Relaxed point defects in Zr6P2O (C2/m)

Each is one defect in a periodic cell, named by the atoms that it adds and removes. Nearby atoms may have rearranged, and its site needn't be the most stable one. Unless it was free, the lattice is the bulk crystal's, which may come from another functional.

One interstitial Be atom (BeO8P16Zr48), relaxed in r2SCAN with the lattice free:
73
Lattice="0.2921 -7.0667 -8.4236 -0.2921 -7.0667 8.4235 -11.1435 0 8.4292" pbc="T T T"
O 0.247 -7.068 -8.339
Zr -0.488 -7.068 -6.254
Zr -3.753 -7.068 -4.681
Zr -1.421 -8.841 -3.694
Zr -1.421 -5.295 -3.694
Zr -4.71 -8.828 -2.124
P -2.643 -7.068 -2.108
Zr -4.71 -5.308 -2.124
P -2.673 -3.537 -2.083
Zr -1.503 -12.366 -0.396
Zr -1.5 -8.849 -0.435
Zr -6.913 -7.068 -0.391
Zr -1.5 -5.287 -0.435
Zr -1.503 -1.77 -0.396
O -0.016 -10.601 0.007
O -5.441 -8.843 0.01
O -5.441 -5.292 0.01
O -0.016 -3.535 0.007
Zr -3.963 -10.61 0.417
Zr -3.97 -7.068 0.411
Zr -3.963 -3.526 0.417
Zr -0.874 -7.068 1.977
P -2.847 -12.371 2.127
Zr -0.789 -10.612 2.138
Zr -6.173 -8.828 2.145
P -2.862 -8.847 2.116
P -8.239 -7.068 2.128
Zr -6.173 -5.308 2.145
P -2.862 -5.289 2.116
P -8.21 -3.537 2.103
Zr -0.789 -3.524 2.138
P -2.847 -1.765 2.127
Zr -4.053 -10.609 3.741
Zr -9.461 -8.841 3.714
Zr -4.063 -7.068 3.732
Zr -9.461 -5.295 3.714
Zr -4.053 -3.527 3.741
Be -0.162 -7.068 4.219
Zr -7.122 -10.594 4.703
Zr -7.13 -7.068 4.702
Zr -7.122 -3.542 4.703
Zr -1.749 -8.836 4.764
Zr -1.749 -5.3 4.764
P -8.313 -12.355 6.327
Zr -10.385 -10.59 6.306
P -8.327 -8.832 6.316
Zr -5.011 -8.834 6.297
Zr -10.394 -7.068 6.275
P -8.327 -5.304 6.316
Zr -5.011 -5.302 6.298
Zr -10.385 -3.545 6.306
P -2.965 -3.532 6.341
P -8.313 -1.78 6.327
P -2.98 -7.068 6.358
Zr -7.211 -10.593 8.027
Zr -7.214 -7.068 8.019
Zr -7.211 -3.543 8.027
O -5.733 -8.831 8.434
O -11.129 -7.068 8.36
O -5.733 -5.305 8.434
Zr -9.672 -8.837 8.84
Zr -4.253 -7.068 8.849
Zr -9.672 -5.299 8.84
Zr -9.675 -12.354 8.879
Zr -9.675 -1.782 8.879
P -8.486 -7.068 10.509
P -8.502 -3.532 10.527
Zr -6.456 -8.834 10.57
Zr -6.456 -5.302 10.57
Zr -9.718 -8.836 12.103
Zr -9.718 -5.3 12.103
Zr -7.404 -7.068 13.135
Zr -10.592 -7.068 14.891
